Relaxed surfaces of HoCu4Ni (Cmmm)

Miller indices refer to the conventional cell with roughly a = 4.9 Å, b = 8.5 Å, c = 4.0 Å. A slab's termination, or an adsorbate's site, needn't be the most stable one. Unless it was free, the lattice is the bulk crystal's, which may come from another functional.

A (110) slab (16 Cu, 4 Ho and 4 Ni atoms), relaxed in r2SCAN with the first 12 atoms held:
24
Lattice="3.9796 0 0 0 4.9456 0 0 0 31.0044" pbc="T T F"
Cu 1.99 0.013 11.946
Ho 0 2.485 11.946
Cu 0 0.039 13.384
Ni 1.99 1.255 14.084
Cu 1.99 3.728 14.084
Cu 0 2.471 14.783
Ho 0 0.025 16.221
Cu 1.99 2.498 16.221
Cu 0 2.525 17.66
Cu 1.99 1.268 18.359
Ni 1.99 3.741 18.359
Cu 0 0.011 19.059
Cu 1.99 2.462 7.662
Ho 0 4.942 7.799
Cu 0 2.501 9.095
Ni 1.99 3.786 9.691
Cu 1.99 1.267 9.784
Cu 0 0.003 10.527
Cu 1.99 0.029 20.497
Ho 0 2.519 20.534
Cu 0 0.105 22.124
Ni 1.99 1.416 22.422
Cu 1.99 3.782 22.602
Cu 0 2.508 23.224

A (010) slab (16 Cu, 4 Ho and 4 Ni atoms), relaxed in r2SCAN with the first 12 atoms held:
24
Lattice="3.9796 0 0 0 4.9329 0 0 0 31.0838" pbc="T T F"
Cu 0 2.466 11.957
Cu 1.99 1.233 12.697
Cu 1.99 3.7 12.697
Cu 0 0 13.438
Ni 1.99 0 14.841
Ho 0 2.466 14.841
Cu 0 0 16.243
Cu 1.99 1.233 16.984
Cu 1.99 3.7 16.984
Cu 0 2.466 17.724
Ho 0 0 19.127
Ni 1.99 2.466 19.127
Cu 0 0 7.813
Cu 1.99 1.192 8.509
Cu 1.99 3.741 8.509
Cu 0 2.466 9.031
Ho 0 0 10.542
Ni 1.99 2.466 10.56
Cu 0 2.466 20.533
Cu 1.99 1.243 21.29
Cu 1.99 3.69 21.29
Cu 0 0 22.012
Ni 1.99 0 23.361
Ho 0 2.466 23.354

A (201) slab (40 Cu, 10 Ho and 10 Ni atoms), relaxed in r2SCAN:
60
Lattice="8.5732 0 0 0 9.3638 0 0 0 25.8223" pbc="T T F"
Ni 0 8.802 8.135
Cu 1.367 1.323 8.646
Cu 7.206 1.323 8.646
Cu 2.998 5.944 8.727
Cu 5.575 5.944 8.727
Cu 2.221 3.661 8.768
Cu 6.353 3.661 8.768
Cu 2.199 8.344 8.757
Cu 6.374 8.344 8.757
Ho 4.287 1.372 8.923
Ho 0 6.218 8.86
Ni 0 2.972 9.778
Ni 4.287 7.676 9.822
Ho 0 0.013 10.758
Cu 2.133 2.338 10.793
Cu 6.44 2.338 10.793
Cu 1.387 4.698 10.784
Cu 7.186 4.698 10.784
Cu 2.165 7.012 10.809
Cu 6.408 7.012 10.809
Ho 4.287 4.694 10.858
Cu 2.902 9.346 10.875
Cu 5.671 9.346 10.875
Ni 4.287 1.739 11.813
Ni 0 6.39 11.841
Cu 2.143 1.042 12.911
Cu 6.43 1.042 12.911
Ho 0 3.399 12.868
Cu 2.878 3.373 12.931
Cu 5.695 3.373 12.931
Cu 2.143 5.724 12.911
Cu 6.43 5.724 12.911
Cu 1.409 8.074 12.892
Cu 7.165 8.074 12.892
Ho 4.287 8.048 12.954
Ni 0 0.344 14.009
Ni 4.287 5.057 13.981
Cu 1.385 2.101 14.948
Cu 7.188 2.101 14.948
Cu 2.122 4.435 15.013
Cu 6.452 4.435 15.013
Cu 2.9 6.749 15.038
Cu 5.674 6.749 15.038
Ho 0 6.754 14.965
Cu 2.153 9.109 15.03
Cu 6.42 9.109 15.03
Ho 4.287 2.071 15.064
Ni 0 3.771 16.001
Ni 4.287 8.475 16.045
Ho 0 0.711 16.9
Ho 4.287 5.229 16.962
Cu 2.087 3.103 17.066
Cu 6.486 3.103 17.066
Cu 1.289 5.503 17.095
Cu 7.284 5.503 17.095
Cu 2.066 7.786 17.054
Cu 6.507 7.786 17.054
Cu 2.919 0.761 17.176
Cu 5.654 0.761 17.176
Ni 4.287 2.645 17.687

A (001) slab (16 Cu, 4 Ho and 4 Ni atoms), relaxed in r2SCAN with the first 12 atoms held:
24
Lattice="4.9456 0 0 -2.4854 4.2757 0 0 0 29.2685" pbc="T T F"
Cu 2.473 0 11.65
Cu -1.243 2.138 11.65
Ni 1.23 2.138 11.65
Ho 0 0 13.639
Cu 2.446 1.438 13.639
Cu 0.014 2.837 13.639
Cu 2.473 0 15.629
Cu -1.243 2.138 15.629
Ni 1.23 2.138 15.629
Ho 0 0 17.619
Cu 2.446 1.438 17.619
Cu 0.014 2.837 17.619
Cu 2.473 0 7.703
Cu -1.243 2.138 7.703
Ni 1.23 2.138 7.783
Ho 0 0 9.54
Cu 2.456 1.432 9.673
Cu 0.004 2.843 9.673
Cu 2.473 0 19.62
Cu -1.243 2.138 19.62
Ni 1.23 2.138 19.653
Ho 0 0 21.27
Cu 2.476 1.421 21.653
Cu -0.016 2.855 21.653

A (131) slab (40 Cu, 10 Ho and 10 Ni atoms), relaxed in r2SCAN:
60
Lattice="6.3479 0 0 1.1563 12.6233 0 0 0 25.8416" pbc="T T F"
Cu 7.201 12.331 7.9
Cu 6.34 1.963 8.708
Cu 2.464 6.206 8.706
Cu 6.972 8.092 8.743
Cu 1.848 10.352 8.74
Cu 3.112 12.477 8.668
Cu 1.195 4.183 8.806
Ni 4.211 0.781 8.855
Ho 4.568 4.226 8.924
Ni 4.851 7.004 8.898
Ho 5.18 10.468 8.873
Cu 2.213 2.052 9.73
Cu 2.856 8.337 9.731
Cu 3.136 0.029 10.836
Ho 6.342 0.029 10.757
Cu 4.406 2.155 10.808
Ni 6.605 3.196 10.79
Cu 5.021 8.436 10.805
Ni 0.882 9.444 10.766
Cu 3.094 10.504 10.83
Cu 2.5 4.198 10.852
Ho 0.589 6.327 10.875
Cu 3.722 6.331 10.873
Cu 5.314 10.622 11.845
Cu 4.701 4.317 11.914
Cu 1.188 10.692 12.839
Cu 4.411 0.19 12.925
Ho 2.495 2.281 12.921
Cu 5.669 2.281 12.921
Cu 0.579 4.371 12.917
Ni 2.764 5.446 12.935
Ho 3.073 8.592 12.921
Cu 6.247 8.592 12.921
Ni 3.382 11.739 12.907
Cu 4.958 6.492 13.003
Cu 0.289 0.244 13.928
Cu 0.831 6.563 13.996
Cu 2.489 0.364 14.989
Cu 0.584 2.406 15.033
Cu 1.854 4.532 15.005
Cu 3.052 6.68 15.011
Cu 1.125 8.749 15.036
Cu 2.424 10.854 14.969
Ho 5.557 10.858 14.967
Ni 4.733 1.365 15.052
Ho 4.995 4.532 15.085
Ni 5.264 7.74 15.076
Cu 2.777 2.509 16.112
Cu 3.29 8.848 16.11
Ho 0.421 0.335 16.918
Ni 1.295 10.181 16.944
Cu 3.794 0.379 17.035
Ni 0.779 3.781 16.987
Ho 0.966 6.717 16.969
Cu 4.998 2.598 17.133
Cu 4.298 6.832 17.102
Cu 5.522 9.092 17.099
Cu 3.682 10.979 17.135
Cu 3.034 4.707 17.174
Cu 5.293 4.854 17.942

A (100) slab (40 Cu, 10 Ho and 10 Ni atoms), relaxed in r2SCAN:
60
Lattice="7.9591 0 0 0 8.5732 0 0 0 27.6724" pbc="T T F"
Cu 5.969 2.006 7.804
Cu 5.969 6.567 7.804
Cu 0.029 2.959 8.864
Cu 3.95 2.959 8.864
Cu 0.029 5.614 8.864
Cu 3.95 5.614 8.864
Ho 4.106 0 9.044
Ho 7.833 0 9.044
Ni 5.969 4.287 8.954
Ni 1.99 4.287 9.22
Cu 1.99 2.062 10.034
Cu 1.99 6.511 10.034
Cu 5.969 2.188 10.14
Cu 5.969 6.385 10.14
Ni 1.99 0 11.3
Ni 5.969 0 11.296
Cu 0.006 1.415 11.4
Cu 3.974 1.415 11.4
Ho 0.048 4.287 11.367
Ho 3.932 4.287 11.367
Cu 0.006 7.158 11.4
Cu 3.974 7.158 11.4
Cu 1.99 2.142 12.591
Cu 5.969 2.136 12.596
Cu 1.99 6.431 12.591
Cu 5.969 6.438 12.596
Ho 0 0 13.836
Ho 3.98 0 13.836
Cu 0 2.874 13.836
Cu 3.98 2.874 13.836
Ni 1.99 4.287 13.814
Cu 0 5.699 13.836
Cu 3.98 5.699 13.836
Ni 5.969 4.287 13.859
Cu 1.99 2.136 15.076
Cu 5.969 2.142 15.082
Cu 1.99 6.438 15.076
Cu 5.969 6.431 15.082
Cu 3.985 1.415 16.273
Cu 7.953 1.415 16.273
Ho 4.027 4.287 16.306
Ho 7.912 4.287 16.306
Cu 3.985 7.158 16.273
Cu 7.953 7.158 16.273
Ni 1.99 0 16.376
Ni 5.969 0 16.373
Cu 1.99 2.188 17.532
Cu 1.99 6.385 17.532
Cu 5.969 2.062 17.639
Cu 5.969 6.511 17.639
Ni 5.969 4.287 18.453
Ho 0.126 0 18.628
Ho 3.853 0 18.628
Ni 1.99 4.287 18.719
Cu 4.009 2.959 18.808
Cu 7.93 2.959 18.808
Cu 4.009 5.614 18.808
Cu 7.93 5.614 18.808
Cu 1.99 2.006 19.868
Cu 1.99 6.567 19.868

A (221) slab (48 Cu, 12 Ho and 12 Ni atoms), relaxed in r2SCAN:
72
Lattice="9.3705 0 0 -2.6234 9.5368 0 0 0 26.6398" pbc="T T F"
Ho -2.603 9.487 8.038
Cu 2.126 8.221 8.309
Cu 3.323 3.431 8.381
Cu -0.219 7.773 8.642
Cu 6.427 0.464 8.677
Cu 1.062 2.744 8.654
Cu 4.957 5.228 8.655
Ni 5.613 2.692 8.818
Ni 4.461 7.564 8.801
Cu 8.004 2.322 8.907
Cu 6.784 6.834 8.881
Ho 3.515 0.929 9.593
Ho 2.173 5.735 9.627
Cu 6.878 4.42 9.925
Cu 5.394 9.171 10.327
Ni -1.625 8.541 10.424
Cu 0.344 1.394 10.507
Ni -0.256 3.751 10.536
Cu 4.446 3.812 10.539
Cu -0.888 6.16 10.471
Cu 3.073 8.54 10.519
Cu 2.072 3.149 10.816
Cu 0.725 7.92 10.868
Ho 6.716 1.928 11.391
Ho 5.472 6.582 11.357
Cu 2.095 0.544 12
Cu 0.777 5.344 12.063
Cu 7.764 4.713 12.328
Cu 3.755 2.334 12.384
Ni 3.094 4.713 12.375
Cu 2.442 7.103 12.405
Ni 1.803 9.492 12.374
Cu 6.516 9.477 12.418
Cu 4.137 8.863 12.704
Cu 5.409 4.095 12.776
Ho 0.766 2.786 13.283
Ho -0.537 7.562 13.357
Cu 5.462 1.485 13.936
Cu 4.19 6.253 13.864
Cu 3.083 0.871 14.222
Cu 7.157 3.245 14.235
Ni 7.795 0.855 14.266
Cu 1.835 5.634 14.311
Ni 6.505 5.634 14.265
Cu 5.844 8.013 14.256
Cu 0.756 0.267 14.64
Cu -0.549 5.004 14.577
Ho 2.883 8.42 15.248
Ho 4.127 3.765 15.283
Cu -0.497 2.428 15.772
Cu -1.844 7.199 15.824
Cu 6.525 1.807 16.121
Cu 5.153 6.536 16.101
Ni 0.484 6.596 16.104
Cu -0.116 8.954 16.133
Ni 1.854 1.806 16.216
Cu 1.117 4.188 16.169
Cu 4.205 1.177 16.313
Cu 2.721 5.927 16.715
Ho 7.426 4.613 17.013
Ho 6.083 9.419 17.047
Cu 1.595 8.026 17.733
Ni 5.137 2.783 17.839
Cu 2.815 3.513 17.759
Ni 3.986 7.656 17.822
Cu 5.795 0.346 17.963
Cu 0.448 2.574 17.998
Cu 4.642 5.12 17.984
Cu -0.833 7.604 17.985
Cu 7.473 2.127 18.331
Cu 6.276 6.916 18.258
Ho 2.831 0.86 18.602

A (041) slab (48 Cu, 12 Ho and 12 Ni atoms), relaxed in r2SCAN:
72
Lattice="9.3705 0 0 2.5969 9.518 0 0 0 26.6621" pbc="T T F"
Ho 2.994 9.408 7.959
Cu 4.603 1.27 8.365
Cu 5.889 6.082 8.405
Ni 2.287 1.634 8.705
Cu 7.005 1.948 8.67
Cu 7.571 4.27 8.682
Cu 8.255 6.752 8.702
Ni 3.722 6.96 8.705
Cu 8.948 9.036 8.692
Cu 9.364 2.586 8.893
Cu 10.646 7.287 8.9
Ho 4.771 3.793 9.627
Ho 6.033 8.589 9.624
Cu 9.437 5.094 10.014
Cu 8.042 0.367 10.204
Ni 5.706 1.023 10.488
Cu 1.701 3.362 10.478
Ni 7.044 5.727 10.506
Cu 2.36 5.756 10.478
Cu 0.989 1.017 10.587
Cu 2.932 8.138 10.591
Cu 3.375 1.642 10.833
Cu 4.688 6.379 10.815
Ho 8.071 2.955 11.396
Ho 9.343 7.636 11.407
Cu 3.372 4.194 12.092
Cu 4.655 8.957 12.123
Ni 10.38 4.835 12.337
Cu 4.425 0.074 12.395
Ni 9.07 0.085 12.409
Cu 5.057 2.452 12.405
Cu 5.713 4.837 12.399
Cu 6.374 7.204 12.388
Cu 6.76 0.717 12.671
Cu 8.058 5.467 12.71
Ho 2.069 2.014 13.337
Ho 3.366 6.729 13.325
Cu 6.748 3.276 13.952
Cu 8.045 8.027 13.991
Cu 8.432 1.539 14.274
Ni 4.426 3.908 14.325
Cu 9.092 3.906 14.263
Cu 9.748 6.292 14.258
Ni 5.736 8.659 14.253
Cu 10.381 8.669 14.268
Cu 3.377 9.305 14.539
Cu 2.063 4.55 14.571
Ho 5.462 1.107 15.255
Ho 6.735 5.789 15.266
Cu 0.747 2.364 15.847
Cu 2.061 7.102 15.829
Cu 2.503 0.606 16.071
Cu 4.446 7.726 16.075
Cu 3.076 2.988 16.184
Ni 7.762 3.016 16.156
Cu 3.734 5.382 16.184
Ni 9.1 7.72 16.174
Cu 6.764 8.377 16.458
Cu 5.369 3.649 16.648
Ho 8.773 0.155 17.039
Ho 10.035 4.95 17.035
Cu 4.16 1.457 17.762
Cu 5.442 6.157 17.769
Ni 1.713 1.783 17.958
Cu 6.551 1.991 17.96
Cu 7.234 4.473 17.98
Cu 7.801 6.796 17.992
Ni 3.149 7.11 17.957
Cu 8.454 9.226 17.97
Cu 8.917 2.661 18.257
Cu 10.202 7.473 18.297
Ho 5.038 8.854 18.703
